Relaxed surfaces of YB4 (P4/mbm)

Miller indices refer to the conventional cell with roughly a = 7.1 Å, c = 4.0 Å. A slab's termination, or an adsorbate's site, needn't be the most stable one. Unless it was free, the lattice is the bulk crystal's, which may come from another functional.

A (221) slab with CO added as an adsorbate (128 B, 1 C, 1 O and 32 Y atoms), relaxed in RPBE with the first 94 atoms held:
162
Lattice="10.8014 0 0 1.3407 17.8675 0 0 0 23.8755" pbc="T T F"
B 3.095 15.086 6.61
B 2.393 16.427 6.614
Y 11.217 14.522 7.05
B 5.377 2.86 7.075
B 3.76 3.145 7.132
Y 5.11 5.563 7.07
B 2.349 5.806 7.134
B 3.012 7.308 7.07
B 11.438 11.758 7.083
B 9.823 12.068 7.129
B 8.404 14.748 7.129
B 9.065 16.253 7.093
B 4.349 1.63 7.447
B 1.419 7.146 7.434
B 10.398 10.541 7.427
B 7.471 16.079 7.443
B 9.811 2.362 7.473
B 5.076 11.238 7.468
B 3.102 13.752 7.543
Y 1.638 1.658 7.59
B 7.82 4.939 7.618
Y 10.708 4.889 7.594
B 6.11 8.146 7.609
Y 7.705 10.57 7.591
Y 5.997 13.83 7.585
B 1.295 17.18 7.553
B 6.747 3.534 7.719
B 2.622 4.249 7.74
B 4.344 8.052 7.721
B 8.675 13.172 7.718
B 1.998 12.408 7.756
B 10.363 17.019 7.762
B 9.794 0.755 7.933
B 8.479 3.282 7.901
B 5.114 9.625 7.888
B 3.754 12.144 7.925
Y 2.153 9.701 8.038
Y 6.87 0.797 8.051
B 4.162 0.332 8.541
B 10.996 7.698 8.491
B 10.182 9.223 8.491
B 6.306 16.666 8.543
Y 8.2 7.202 8.971
Y 3.529 16.171 9.04
B 0.059 0.049 9.143
B 6.748 4.772 9.09
B 5.376 7.361 9.087
B 3.777 13.426 9.132
B 2.023 13.688 9.082
B 11.432 16.319 9.085
B 8.495 4.499 9.161
B 6.132 8.961 9.15
B 1.809 3.822 9.293
B 7.876 12.745 9.275
B 7.389 3.141 9.421
B 4.382 8.804 9.412
B 2.667 12.058 9.418
B 10.45 17.772 9.426
Y 4.622 3.233 9.722
Y 2.919 6.473 9.72
Y 10.713 12.158 9.719
Y 8.972 15.43 9.724
B 3.036 0.824 9.768
B 10.802 6.516 9.756
B 9.1 9.733 9.757
B 6.09 15.458 9.771
B 5.611 5.828 9.889
B 11.688 14.77 9.876
B 1.28 0.69 10.045
B 7.353 9.61 10.045
B 4.995 14.08 10.032
B 2.025 2.304 10.111
B 0.671 4.849 10.108
B 9.719 5.139 10.058
B 8.102 11.226 10.102
B 6.75 13.79 10.103
Y 9.936 2.407 10.23
Y 5.2 11.327 10.218
B 8.013 0.375 10.697
B 7.182 1.948 10.699
B 3.266 9.303 10.676
B 2.435 10.876 10.678
Y 11.312 8.843 11.146
Y 6.588 17.792 11.158
B 2.346 0.025 11.274
B 3.094 1.641 11.33
B 0.729 6.112 11.317
B 9.776 6.401 11.268
B 8.422 8.947 11.265
B 9.167 10.561 11.33
B 6.793 15.038 11.343
B 5.038 15.329 11.272
B 4.837 5.423 11.486
B 10.901 14.349 11.5
B 1.351 1.52 11.62
B 10.449 4.736 11.619
B 7.411 10.428 11.608
B 5.696 13.661 11.603
Y 7.535 4.785 11.654
Y 5.825 8.017 11.651
Y 2.818 13.689 11.654
Y 11.895 16.96 11.657
B 1.333 11.348 11.948
B 6.074 2.421 11.977
B 3.06 8.108 11.953
B 9.107 17.08 11.971
B 8.64 7.43 12.084
B 3.932 16.382 12.117
B 4.321 2.286 12.222
B 1.953 6.753 12.214
B 10.386 11.203 12.232
B 8.01 15.696 12.244
B 5.068 3.883 12.297
B 3.701 6.476 12.288
B 11.153 12.801 12.291
Y 8.253 12.942 12.33
B 9.757 15.435 12.298
Y 2.248 4.05 12.41
B 6.292 10.925 12.838
B 5.489 12.46 12.842
B 0.274 2.032 12.895
B 10.254 3.553 12.885
Y 8.329 1.569 13.349
Y 3.569 10.449 13.32
B 11.453 10.497 13.443
B 5.355 1.671 13.48
B 1.969 7.971 13.473
B 8.082 16.966 13.453
B 6.107 3.224 13.646
B 7.827 7.008 13.64
B 1.42 12.096 13.615
B 9.81 16.699 13.621
B 3.699 7.719 13.657
B 3.133 15.95 13.67
Y 2.684 0.699 13.759
B 4.335 3.097 13.773
B 2.63 6.314 13.759
Y 10.545 6.368 13.782
Y 8.81 9.593 13.784
B 10.488 11.941 13.822
Y 5.767 15.206 13.765
B 8.691 15.371 13.841
B 9.031 4.112 13.939
B 11.44 8.891 13.901
B 6.096 9.627 13.925
B 4.311 13.032 13.94
B 0.057 0.708 13.957
B 5.555 0.11 14.156
B 8.103 5.452 14.245
B 6.684 8.11 14.239
B 7.436 3.955 14.309
Y 5.347 5.713 14.312
B 5.068 8.399 14.297
B 2.717 12.864 14.281
B 3.38 14.364 14.253
Y 11.369 14.582 14.331
B 1.973 17.048 14.252
B 11.162 17.355 14.294
B 9.39 12.698 14.759
B 8.678 14.033 14.768
C 5.351 0.024 15.599
O 6.509 17.843 16.762

A (221) slab with O added as an adsorbate (128 B, 1 O and 32 Y atoms), relaxed in r2SCAN with the first 94 atoms held:
161
Lattice="10.7245 0 0 1.3165 17.7503 0 0 0 23.8178" pbc="T T F"
B 3.059 14.989 6.614
B 2.363 16.318 6.619
Y 5.07 5.527 7.045
Y 11.121 14.424 7.026
B 5.334 2.839 7.07
B 3.732 3.123 7.128
B 2.328 5.768 7.129
B 2.983 7.258 7.065
B 11.343 11.682 7.076
B 9.743 11.989 7.125
B 8.332 14.652 7.126
B 8.985 16.144 7.086
B 4.316 1.618 7.438
B 1.402 7.098 7.424
B 10.315 10.473 7.418
B 7.405 15.974 7.433
B 9.729 2.339 7.466
B 5.019 11.161 7.46
B 3.063 13.663 7.542
Y 1.616 1.639 7.566
B 7.76 4.901 7.613
Y 10.619 4.851 7.571
B 6.055 8.096 7.604
Y 7.63 10.497 7.568
Y 5.931 13.735 7.562
B 1.27 17.063 7.552
B 6.693 3.509 7.716
B 2.601 4.221 7.736
B 4.302 7.998 7.718
B 1.969 12.33 7.749
B 8.601 13.086 7.716
B 10.276 16.902 7.756
B 9.717 0.744 7.928
B 8.409 3.253 7.899
B 5.059 9.56 7.886
B 3.709 12.063 7.919
Y 6.822 0.791 8.029
Y 2.13 9.639 8.016
B 4.132 0.332 8.533
B 10.913 7.647 8.482
B 10.103 9.165 8.483
B 6.249 16.555 8.534
Y 8.13 7.152 8.942
Y 3.487 16.063 9.019
B 0.053 0.044 9.126
B 8.425 4.464 9.144
B 6.694 4.737 9.07
B 5.327 7.313 9.067
B 6.073 8.9 9.133
B 3.732 13.337 9.114
B 1.993 13.595 9.064
B 11.332 16.21 9.067
B 1.785 3.792 9.275
B 7.799 12.657 9.256
B 7.328 3.118 9.4
B 4.338 8.743 9.39
B 2.63 11.98 9.397
B 10.358 17.649 9.405
B 3.005 0.816 9.748
Y 4.577 3.209 9.696
Y 2.885 6.424 9.694
B 10.711 6.467 9.735
B 9.017 9.666 9.736
Y 10.614 12.076 9.692
Y 8.887 15.32 9.697
B 6.026 15.351 9.75
B 5.561 5.788 9.864
B 11.588 14.67 9.852
B 1.266 0.681 10.022
B 9.639 5.102 10.035
B 7.287 9.542 10.021
B 4.941 13.986 10.009
B 2.002 2.282 10.086
B 0.652 4.815 10.083
B 8.026 11.145 10.076
B 6.68 13.697 10.078
Y 9.857 2.387 10.205
Y 5.145 11.249 10.192
B 3.227 9.236 10.647
B 2.399 10.803 10.649
B 7.948 0.365 10.668
B 7.12 1.933 10.671
Y 11.215 8.782 11.113
Y 6.519 17.669 11.125
B 2.322 0.024 11.242
B 9.695 6.353 11.235
B 8.346 8.887 11.232
B 4.984 15.222 11.24
B 3.06 1.626 11.297
B 0.708 6.066 11.283
B 9.081 10.487 11.296
B 6.723 14.932 11.309
B 4.786 5.381 11.454
B 10.8 14.248 11.466
B 1.334 1.502 11.583
B 10.363 4.702 11.582
Y 7.468 4.753 11.621
Y 5.773 7.958 11.622
B 7.342 10.354 11.57
Y 2.774 13.599 11.622
B 5.634 13.57 11.567
Y 11.788 16.838 11.622
B 6.014 2.4 11.939
B 3.02 8.049 11.918
B 1.303 11.269 11.913
B 9.017 16.958 11.933
B 8.562 7.377 12.044
B 3.872 16.265 12.066
B 4.278 2.262 12.194
B 1.923 6.704 12.173
B 10.292 11.126 12.191
B 7.929 15.586 12.21
B 5.022 3.849 12.259
B 3.653 6.427 12.252
B 11.052 12.709 12.253
Y 8.168 12.858 12.305
B 9.665 15.328 12.263
Y 2.219 4.014 12.388
B 0.252 2.005 12.838
B 10.161 3.521 12.834
B 6.216 10.84 12.788
B 5.413 12.367 12.786
Y 8.282 1.56 13.305
Y 3.521 10.376 13.288
B 5.3 1.633 13.429
B 1.939 7.915 13.418
B 11.349 10.422 13.386
B 7.981 16.855 13.395
B 6.048 3.172 13.613
B 7.745 6.953 13.585
B 3.653 7.663 13.6
B 1.385 12.008 13.562
B 3.026 15.808 13.57
B 9.697 16.592 13.579
B 4.292 3.075 13.721
B 2.588 6.269 13.708
Y 10.454 6.325 13.746
Y 2.704 0.628 13.801
B 11.342 8.829 13.85
Y 8.732 9.53 13.751
B 10.392 11.854 13.766
Y 5.675 15.177 13.808
B 8.603 15.258 13.785
B 10.769 0.69 13.901
B 8.948 4.081 13.885
B 6.029 9.555 13.88
B 4.254 12.941 13.891
B 5.406 0.046 14.035
B 8.02 5.404 14.185
B 6.611 8.048 14.19
B 2.676 12.758 14.236
B 3.304 14.254 14.185
B 1.906 16.91 14.179
B 11.042 17.244 14.245
B 7.367 3.915 14.256
Y 5.284 5.659 14.278
B 5.01 8.336 14.25
Y 11.263 14.481 14.295
B 9.294 12.598 14.697
B 8.605 13.929 14.708
O 5.714 17.224 14.813

A (221) slab (128 B and 32 Y atoms), relaxed in HSE06+D4 with the first 94 atoms held:
160
Lattice="10.7245 0 0 1.3165 17.7503 0 0 0 23.8178" pbc="T T F"
B 3.059 14.989 6.614
B 2.363 16.318 6.619
Y 5.07 5.527 7.045
Y 11.121 14.424 7.026
B 5.334 2.839 7.07
B 3.732 3.123 7.128
B 2.328 5.768 7.129
B 2.983 7.258 7.065
B 11.343 11.682 7.076
B 9.743 11.989 7.125
B 8.332 14.652 7.126
B 8.985 16.144 7.086
B 4.316 1.618 7.438
B 1.402 7.098 7.424
B 10.315 10.473 7.418
B 7.405 15.974 7.433
B 9.729 2.339 7.466
B 5.019 11.161 7.46
B 3.063 13.663 7.542
Y 1.616 1.639 7.566
B 7.76 4.901 7.613
Y 10.619 4.851 7.571
B 6.055 8.096 7.604
Y 7.63 10.497 7.568
Y 5.931 13.735 7.562
B 1.27 17.063 7.552
B 6.693 3.509 7.716
B 2.601 4.221 7.736
B 4.302 7.998 7.718
B 1.969 12.33 7.749
B 8.601 13.086 7.716
B 10.276 16.902 7.756
B 9.717 0.744 7.928
B 8.409 3.253 7.899
B 5.059 9.56 7.886
B 3.709 12.063 7.919
Y 6.822 0.791 8.029
Y 2.13 9.639 8.016
B 4.132 0.332 8.533
B 10.913 7.647 8.482
B 10.103 9.165 8.483
B 6.249 16.555 8.534
Y 8.13 7.152 8.942
Y 3.487 16.063 9.019
B 0.053 0.044 9.126
B 8.425 4.464 9.144
B 6.694 4.737 9.07
B 5.327 7.313 9.067
B 6.073 8.9 9.133
B 3.732 13.337 9.114
B 1.993 13.595 9.064
B 11.332 16.21 9.067
B 1.785 3.792 9.275
B 7.799 12.657 9.256
B 7.328 3.118 9.4
B 4.338 8.743 9.39
B 2.63 11.98 9.397
B 10.358 17.649 9.405
B 3.005 0.816 9.748
Y 4.577 3.209 9.696
Y 2.885 6.424 9.694
B 10.711 6.467 9.735
B 9.017 9.666 9.736
Y 10.614 12.076 9.692
Y 8.887 15.32 9.697
B 6.026 15.351 9.75
B 5.561 5.788 9.864
B 11.588 14.67 9.852
B 1.266 0.681 10.022
B 9.639 5.102 10.035
B 7.287 9.542 10.021
B 4.941 13.986 10.009
B 2.002 2.282 10.086
B 0.652 4.815 10.083
B 8.026 11.145 10.076
B 6.68 13.697 10.078
Y 9.857 2.387 10.205
Y 5.145 11.249 10.192
B 3.227 9.236 10.647
B 2.399 10.803 10.649
B 7.948 0.365 10.668
B 7.12 1.933 10.671
Y 11.215 8.782 11.113
Y 6.519 17.669 11.125
B 2.322 0.024 11.242
B 9.695 6.353 11.235
B 8.346 8.887 11.232
B 4.984 15.222 11.24
B 3.06 1.626 11.297
B 0.708 6.066 11.283
B 9.081 10.487 11.296
B 6.723 14.932 11.309
B 4.786 5.381 11.454
B 10.8 14.248 11.466
B 1.332 1.504 11.571
Y 7.45 4.744 11.595
B 10.361 4.703 11.571
Y 5.766 7.946 11.591
B 7.344 10.352 11.56
Y 2.768 13.597 11.592
B 5.638 13.57 11.556
Y 11.769 16.828 11.594
B 6.007 2.424 11.906
B 3.016 8.048 11.896
B 1.301 11.266 11.892
B 9.029 16.936 11.899
B 8.555 7.372 12.027
B 3.86 16.259 12.045
B 4.277 2.266 12.165
B 5.017 3.85 12.231
B 3.647 6.434 12.227
B 1.923 6.709 12.155
B 10.294 11.125 12.173
B 11.053 12.702 12.232
B 9.665 15.327 12.233
B 7.931 15.584 12.187
Y 8.178 12.855 12.276
Y 2.229 4.019 12.369
B 0.244 2.012 12.806
B 10.16 3.514 12.804
B 6.214 10.844 12.756
B 5.42 12.359 12.754
Y 3.534 10.385 13.241
Y 8.228 1.536 13.254
B 5.286 1.608 13.4
B 1.936 7.913 13.39
B 11.352 10.418 13.354
B 7.949 16.858 13.367
B 7.745 6.946 13.538
B 1.386 12.014 13.526
B 9.691 16.591 13.534
B 6.043 3.164 13.562
B 3.647 7.661 13.566
B 3.062 15.831 13.555
Y 2.718 0.667 13.721
B 4.291 3.069 13.687
B 2.581 6.267 13.679
Y 10.446 6.319 13.719
Y 8.732 9.515 13.718
B 10.401 11.85 13.736
Y 5.723 15.191 13.725
B 8.602 15.265 13.746
B 8.941 4.073 13.847
B 11.325 8.819 13.811
B 6.031 9.544 13.831
B 4.253 12.947 13.837
B 6.624 17.747 13.818
B 10.759 0.692 13.852
B 8.018 5.397 14.139
B 6.61 8.044 14.139
B 3.326 14.265 14.138
B 1.918 16.931 14.141
B 7.363 3.913 14.2
Y 5.281 5.642 14.222
B 5.013 8.327 14.196
B 2.68 12.773 14.18
Y 11.27 14.495 14.239
B 11.047 17.238 14.187
B 9.312 12.612 14.659
B 8.616 13.932 14.662

A (221) slab with O added as an adsorbate (128 B, 1 O and 32 Y atoms), relaxed in HSE06+D4 with the first 94 atoms held:
161
Lattice="10.7245 0 0 1.3165 17.7503 0 0 0 23.8178" pbc="T T F"
B 3.059 14.989 6.614
B 2.363 16.318 6.619
Y 5.07 5.527 7.045
Y 11.121 14.424 7.026
B 5.334 2.839 7.07
B 3.732 3.123 7.128
B 2.328 5.768 7.129
B 2.983 7.258 7.065
B 11.343 11.682 7.076
B 9.743 11.989 7.125
B 8.332 14.652 7.126
B 8.985 16.144 7.086
B 4.316 1.618 7.438
B 1.402 7.098 7.424
B 10.315 10.473 7.418
B 7.405 15.974 7.433
B 9.729 2.339 7.466
B 5.019 11.161 7.46
B 3.063 13.663 7.542
Y 1.616 1.639 7.566
B 7.76 4.901 7.613
Y 10.619 4.851 7.571
B 6.055 8.096 7.604
Y 7.63 10.497 7.568
Y 5.931 13.735 7.562
B 1.27 17.063 7.552
B 6.693 3.509 7.716
B 2.601 4.221 7.736
B 4.302 7.998 7.718
B 1.969 12.33 7.749
B 8.601 13.086 7.716
B 10.276 16.902 7.756
B 9.717 0.744 7.928
B 8.409 3.253 7.899
B 5.059 9.56 7.886
B 3.709 12.063 7.919
Y 6.822 0.791 8.029
Y 2.13 9.639 8.016
B 4.132 0.332 8.533
B 10.913 7.647 8.482
B 10.103 9.165 8.483
B 6.249 16.555 8.534
Y 8.13 7.152 8.942
Y 3.487 16.063 9.019
B 0.053 0.044 9.126
B 8.425 4.464 9.144
B 6.694 4.737 9.07
B 5.327 7.313 9.067
B 6.073 8.9 9.133
B 3.732 13.337 9.114
B 1.993 13.595 9.064
B 11.332 16.21 9.067
B 1.785 3.792 9.275
B 7.799 12.657 9.256
B 7.328 3.118 9.4
B 4.338 8.743 9.39
B 2.63 11.98 9.397
B 10.358 17.649 9.405
B 3.005 0.816 9.748
Y 4.577 3.209 9.696
Y 2.885 6.424 9.694
B 10.711 6.467 9.735
B 9.017 9.666 9.736
Y 10.614 12.076 9.692
Y 8.887 15.32 9.697
B 6.026 15.351 9.75
B 5.561 5.788 9.864
B 11.588 14.67 9.852
B 1.266 0.681 10.022
B 9.639 5.102 10.035
B 7.287 9.542 10.021
B 4.941 13.986 10.009
B 2.002 2.282 10.086
B 0.652 4.815 10.083
B 8.026 11.145 10.076
B 6.68 13.697 10.078
Y 9.857 2.387 10.205
Y 5.145 11.249 10.192
B 3.227 9.236 10.647
B 2.399 10.803 10.649
B 7.948 0.365 10.668
B 7.12 1.933 10.671
Y 11.215 8.782 11.113
Y 6.519 17.669 11.125
B 2.322 0.024 11.242
B 9.695 6.353 11.235
B 8.346 8.887 11.232
B 4.984 15.222 11.24
B 3.06 1.626 11.297
B 0.708 6.066 11.283
B 9.081 10.487 11.296
B 6.723 14.932 11.309
B 4.786 5.381 11.454
B 10.8 14.248 11.466
B 1.337 1.504 11.572
B 10.365 4.703 11.571
Y 7.457 4.752 11.592
Y 5.768 7.948 11.59
B 7.343 10.355 11.559
Y 2.762 13.596 11.59
B 5.635 13.572 11.556
Y 11.783 16.825 11.587
B 6.011 2.399 11.917
B 3.017 8.046 11.894
B 1.298 11.267 11.891
B 9.013 16.953 11.91
B 8.554 7.373 12.03
B 3.866 16.261 12.047
B 4.279 2.26 12.175
B 5.02 3.843 12.238
B 3.646 6.431 12.23
B 1.924 6.707 12.155
B 10.291 11.127 12.171
B 11.046 12.702 12.232
B 9.658 15.33 12.242
B 7.926 15.589 12.194
Y 8.166 12.855 12.28
Y 2.226 4.016 12.38
B 0.252 2.013 12.809
B 10.164 3.515 12.802
B 6.216 10.848 12.758
B 5.417 12.361 12.755
Y 3.525 10.381 13.237
Y 8.289 1.564 13.254
B 11.347 10.417 13.349
B 5.295 1.635 13.402
B 1.937 7.913 13.389
B 7.979 16.858 13.364
B 7.747 6.954 13.543
B 1.381 12.007 13.525
B 3.027 15.807 13.525
B 9.692 16.593 13.544
B 6.046 3.169 13.573
B 3.646 7.664 13.564
B 4.289 3.072 13.694
B 2.584 6.268 13.682
Y 10.448 6.326 13.717
Y 8.73 9.516 13.715
B 10.398 11.849 13.736
Y 2.697 0.624 13.764
B 10.767 0.686 13.849
B 8.943 4.085 13.839
B 11.328 8.821 13.807
B 6.027 9.548 13.83
B 4.245 12.94 13.843
Y 5.659 15.174 13.77
B 8.604 15.266 13.752
B 5.394 0.041 13.997
B 8.02 5.402 14.135
B 6.606 8.047 14.137
B 3.297 14.251 14.128
B 1.902 16.91 14.124
B 7.364 3.918 14.199
Y 5.283 5.66 14.226
B 5.01 8.332 14.196
B 2.674 12.756 14.183
Y 11.266 14.481 14.239
B 11.042 17.244 14.188
B 9.305 12.609 14.657
B 8.616 13.933 14.664
O 5.704 17.218 14.761
